Relaxed structures: P-1 HfZrO4(110) [baddeleyite (110)] on P42/mnm ZnF2(101)

2 cells of HfZrO4(110) on 3 of ZnF2(101), with [1-10] along [1-1-1]; the film is strained by +4.1% and −0.7% in the plane and −0.8% along its normal. The learned potential PET-MAD placed the film on the substrate, for up to three pairs of terminations. DFT then relaxed up to 6 Å on each side of the interface, with the rest of the substrate held and the rest of the film rigid, and the same atoms of each slab alone.

The interface (84 F, 20 Hf, 80 O, 42 Zn and 20 Zr atoms), relaxed in r2SCAN+rVV10:
246
Lattice="4.683 5.6338 0 -9.3659 5.6338 0 0 0 48" pbc="T T F"
F -3.285 3.614 6.581
F 1.398 3.614 6.581
F -8.426 6.431 6.583
F -3.743 6.431 6.583
F 0.94 6.431 6.583
F -3.285 9.248 6.581
Zn -2.488 2.051 7.367
Zn -4.54 4.866 7.371
Zn 0.142 4.866 7.371
Zn -7.171 7.685 7.367
Zn -2.488 7.685 7.367
Zn -4.541 10.5 7.371
F -0.928 3.182 8.041
F -6.097 6.003 8.041
F -1.415 6.003 8.041
F 3.269 6.003 8.041
F -5.611 8.816 8.041
F -0.928 8.816 8.041
F 1.424 1.882 9.212
F -3.766 4.696 9.212
F 0.917 4.696 9.212
F -3.259 7.516 9.212
F 1.424 7.516 9.212
F -3.766 10.33 9.212
Zn -4.719 3.054 9.909
Zn -0.036 3.054 9.909
Zn -6.991 5.872 9.907
Zn -2.308 5.872 9.907
Zn 2.375 5.872 9.907
Zn -4.719 8.688 9.909
F -0.918 1.421 10.702
F -6.107 4.24 10.701
F -1.424 4.24 10.701
F 3.259 4.24 10.701
F -5.601 7.055 10.702
F -0.918 7.055 10.702
F -3.76 2.969 11.732
F 0.924 2.969 11.732
F -7.948 5.786 11.732
F -3.265 5.786 11.732
F 1.418 5.786 11.732
F -3.76 8.603 11.732
Zn 0 1.331 12.521
Zn -2.341 4.148 12.521
Zn 2.341 4.148 12.521
Zn -4.683 6.965 12.521
Zn 0 6.965 12.521
Zn -2.341 9.782 12.521
F -1.418 2.51 13.309
F -5.606 5.327 13.309
F -0.924 5.327 13.309
F 3.76 5.327 13.309
F -6.101 8.143 13.309
F -1.418 8.143 13.309
F 0.924 1.228 14.336
F -3.265 4.045 14.336
F 1.418 4.045 14.336
F -3.76 6.862 14.336
F 0.924 6.862 14.336
F -3.265 9.679 14.336
Zn -2.341 2.407 15.124
Zn -4.683 5.224 15.124
Zn 0 5.224 15.124
Zn -7.024 8.04 15.124
Zn -2.341 8.04 15.124
Zn -4.683 10.857 15.124
F -5.606 3.585 15.912
F -0.924 3.585 15.912
F -6.101 6.402 15.912
F -1.418 6.402 15.912
F 3.265 6.402 15.912
F -5.606 9.219 15.912
F -3.265 2.304 16.939
F 1.418 2.304 16.939
F -8.443 5.121 16.939
F -3.76 5.121 16.939
F 0.923 5.121 16.939
F -3.265 7.938 16.939
Zn -4.683 3.482 17.727
Zn 0 3.482 17.727
Zn -7.024 6.299 17.727
Zn -2.341 6.299 17.727
Zn 2.342 6.299 17.727
Zn -4.683 9.116 17.727
F -0.923 1.844 18.516
F -6.101 4.661 18.516
F -1.418 4.661 18.516
F 3.265 4.661 18.516
F -5.606 7.478 18.516
F -0.924 7.478 18.516
F -3.732 3.375 19.492
F 1.399 6.134 19.538
F -3.268 6.175 19.482
F -7.96 6.252 19.54
F 0.929 3.409 19.597
F -3.776 9.006 19.567
Zn -7.104 4.574 20.312
Zn -2.434 4.572 20.314
Zn 2.477 4.571 20.341
Zn -0.082 7.408 20.251
Zn 0.008 1.805 20.394
Zn -4.683 7.32 20.382
F -5.548 5.665 20.968
F -1.529 2.98 21.133
F 3.936 5.746 21.14
F -1.103 5.797 21.179
F -5.992 8.589 21.237
F -1.202 8.788 21.156
F -3.501 7.167 21.936
F 0.969 7.25 21.855
F 1.554 4.377 22.145
F 0.884 1.884 22.314
F -7.579 4.871 22.273
F -3.551 4.502 22.352
Zn -5.6 4.514 22.745
Zn 0.133 5.517 22.658
Zn -2.601 2.817 22.909
Zn 0.184 0.252 23.15
Zn -6.768 8.521 23.082
F -5.718 6.717 23.34
F -0.894 3.955 23.413
F 2.74 6.309 23.361
Zn -2.9 6.52 23.551
F -2.036 8.337 23.623
F -4.779 9.649 23.818
F 0.092 6.742 24.093
O -5.641 4.607 24.838
O -3.1 3.051 24.859
O -7.994 5.873 24.9
O -2.177 5.657 25.041
O -6.824 8.441 25.004
Zr -3.03 9.4 25.133
O -0.895 1.822 25.219
Zr 1.832 6.557 25.297
Hf -5.908 6.604 25.411
O -4.053 7.559 25.398
Hf -1.131 3.823 25.516
O 0.706 4.773 25.528
O 3.102 5.382 26.446
O -1.666 8.286 26.391
Hf -4.522 3.572 26.511
Hf 0.222 0.783 26.635
Zr 2.012 3.663 26.803
Zr -2.703 6.517 26.831
O 0.951 7.31 26.939
O -3.721 10.048 26.938
O -4.721 5.66 27.019
O -2.329 4.306 27.146
O -7.029 7.08 27.128
O 0.046 2.908 27.177
O -1.337 6.259 28.492
O -3.664 7.673 28.522
O -6.016 9.034 28.5
O -4.686 3.29 28.619
O 1.046 4.908 28.552
O 0.036 0.442 28.671
Zr -0.955 4.04 28.79
Zr -5.669 6.829 28.785
Hf 0.83 6.982 28.966
Hf -3.857 9.761 28.96
O -2.049 2.293 29.183
O -6.744 5.106 29.194
O 0.374 2.912 30.009
O -4.309 5.729 30.009
Hf 2.168 3.893 30.238
Hf -2.515 6.71 30.238
Zr -0.692 1.182 30.44
Zr -5.375 3.999 30.44
O -1.693 4.763 30.537
O -6.376 7.58 30.537
O 1.971 5.968 30.656
O -0.353 7.412 30.7
O -2.712 8.785 30.656
O -5.036 10.229 30.7
O 0.683 0.913 32.094
O -1.641 2.357 32.14
O -4 3.73 32.094
O -6.324 5.174 32.14
O 2.022 3.562 32.258
O -2.661 6.379 32.258
Zr 1.023 7.144 32.355
Zr -3.66 9.961 32.355
Hf -1.837 4.433 32.557
Hf -6.52 7.25 32.557
O -0.045 5.415 32.788
O -4.728 8.232 32.788
O 2.397 6.039 33.605
O -2.286 8.856 33.605
Hf -0.493 1.387 33.834
Hf -5.176 4.204 33.834
Zr 1.331 4.309 34.036
Zr -3.352 7.126 34.036
O 0.33 7.89 34.133
O -4.353 10.707 34.133
O 1.669 2.089 34.296
O -0.689 3.462 34.252
O -3.014 4.905 34.296
O -5.372 6.279 34.252
O 2.706 4.04 35.69
O 0.382 5.485 35.736
O -1.977 6.857 35.69
O -4.301 8.302 35.736
O -0.638 1.056 35.854
O -5.321 3.873 35.854
Zr -1.637 4.638 35.951
Zr -6.32 7.455 35.951
Hf 0.186 7.56 36.153
Hf -4.497 10.377 36.153
O -2.705 2.909 36.384
O -7.388 5.726 36.384
O -0.293 3.55 37.22
O -4.976 6.367 37.22
Hf 1.532 4.496 37.397
Hf -3.151 7.313 37.397
Zr -1.378 1.786 37.588
Zr -6.061 4.603 37.588
O -2.388 5.351 37.735
O -7.071 8.168 37.735
O 1.337 6.566 37.83
O -3.346 9.383 37.83
O 3.697 5.218 37.894
O -0.986 8.035 37.894
O -0.008 1.591 39.236
O -4.691 4.408 39.236
O -2.389 2.906 39.36
O 1.488 4.228 39.439
O -7.072 5.723 39.36
O -3.195 7.045 39.439
Zr 0.285 7.783 39.665
Zr -4.398 10.6 39.665
Hf -2.553 5.014 39.833
Hf -7.236 7.831 39.833
O -0.699 5.959 39.894
O -5.382 8.776 39.894
Hf -1.15 2.004 40.896
Hf -5.833 4.821 40.896
Zr 0.566 4.846 41.038
Zr -4.117 7.663 41.038
O 1.601 6.674 41.086
O -3.082 9.491 41.086
O 4.16 5.761 41.27
O -0.523 8.578 41.27
O 0.86 2.784 41.404
O -1.352 4.056 41.375
O -3.823 5.601 41.404
O -6.035 6.873 41.375

The strained slab of P-1 HfZrO4(110) [baddeleyite (110)] alone (20 Hf, 80 O and 20 Zr atoms), relaxed in r2SCAN+rVV10:
120
Lattice="4.683 5.6338 0 -9.3659 5.6338 0 0 0 30.24" pbc="T T F"
O -0.983 1.766 6.945
O -3.2 3.038 6.918
O -5.666 4.582 6.945
O -7.883 5.855 6.918
O -1.807 5.698 7.062
O -6.489 8.515 7.062
O 0.749 4.78 7.234
O -3.934 7.597 7.234
Zr 1.774 6.605 7.278
Zr -2.909 9.422 7.279
Hf -1.195 3.818 7.422
Hf -5.878 6.635 7.422
O 3.033 5.508 8.438
O -1.65 8.324 8.438
Hf 0.209 0.81 8.484
Hf -4.474 3.627 8.484
Zr 2.058 3.676 8.657
Zr -2.625 6.492 8.657
O 0.847 7.23 8.878
O -3.836 10.047 8.878
O 0.041 2.924 8.958
O -4.642 5.74 8.958
O -2.339 4.241 9.083
O -7.022 7.058 9.083
O -1.355 6.24 10.419
O -6.038 9.057 10.419
O 1.007 4.896 10.488
O -3.676 7.712 10.488
O 0.047 0.477 10.58
O -4.636 3.294 10.58
Zr -0.963 4.041 10.725
Zr -5.646 6.858 10.725
Hf 0.816 6.965 10.916
Hf -3.867 9.782 10.916
O -2.047 2.276 11.088
O -6.73 5.093 11.088
O 0.364 2.917 11.933
O -4.319 5.734 11.933
Hf 2.158 3.898 12.162
Hf -2.525 6.715 12.162
Zr -0.702 1.187 12.364
Zr -5.385 4.004 12.364
O -1.703 4.768 12.461
O -6.386 7.585 12.461
O 1.961 5.973 12.58
O -0.363 7.417 12.624
O -2.722 8.79 12.58
O -5.046 10.234 12.624
O 0.673 0.918 14.018
O -4.01 3.735 14.018
O -1.651 2.362 14.064
O -6.334 5.179 14.064
O 2.012 3.567 14.182
O -2.671 6.384 14.182
Zr 1.013 7.149 14.279
Zr -3.67 9.966 14.279
Hf -1.847 4.438 14.481
Hf -6.53 7.255 14.481
O -0.055 5.42 14.712
O -4.738 8.237 14.712
O 2.387 6.044 15.529
O -2.296 8.861 15.529
Hf -0.503 1.392 15.758
Hf -5.186 4.209 15.758
Zr 1.321 4.315 15.96
Zr -3.362 7.131 15.96
O 0.32 7.895 16.057
O -4.363 10.712 16.057
O 1.659 2.094 16.22
O -0.699 3.467 16.176
O -3.024 4.911 16.22
O -5.382 6.284 16.176
O 2.696 4.045 17.614
O -1.987 6.862 17.614
O 0.372 5.49 17.66
O -4.311 8.307 17.66
O -0.648 1.061 17.778
O -5.331 3.878 17.778
Zr -1.647 4.643 17.875
Zr -6.33 7.46 17.875
Hf 0.176 7.565 18.077
Hf -4.507 10.382 18.077
O -2.715 2.914 18.308
O -7.398 5.731 18.308
O -0.303 3.556 19.144
O -4.986 6.372 19.144
Hf 1.522 4.501 19.321
Hf -3.161 7.318 19.321
Zr -1.388 1.791 19.512
Zr -6.071 4.608 19.512
O -2.398 5.356 19.659
O -7.081 8.173 19.659
O 3.687 5.223 19.818
O 1.327 6.571 19.753
O -0.996 8.04 19.818
O -3.356 9.388 19.753
O -0.018 1.596 21.16
O -4.701 4.413 21.16
O -2.399 2.911 21.284
O -7.082 5.728 21.284
O 1.478 4.234 21.363
O -3.205 7.05 21.363
Zr 0.275 7.788 21.589
Zr -4.408 10.605 21.589
Hf -2.563 5.02 21.757
O -0.709 5.964 21.818
Hf -7.246 7.837 21.757
O -5.392 8.781 21.818
Hf -1.16 2.009 22.82
Hf -5.843 4.826 22.82
Zr 0.556 4.851 22.962
O 1.591 6.679 23.009
Zr -4.127 7.668 22.962
O -3.092 9.496 23.009
O 4.15 5.767 23.194
O -0.533 8.584 23.194
O 0.85 2.789 23.328
O -1.362 4.061 23.299
O -3.833 5.606 23.328
O -6.045 6.878 23.299
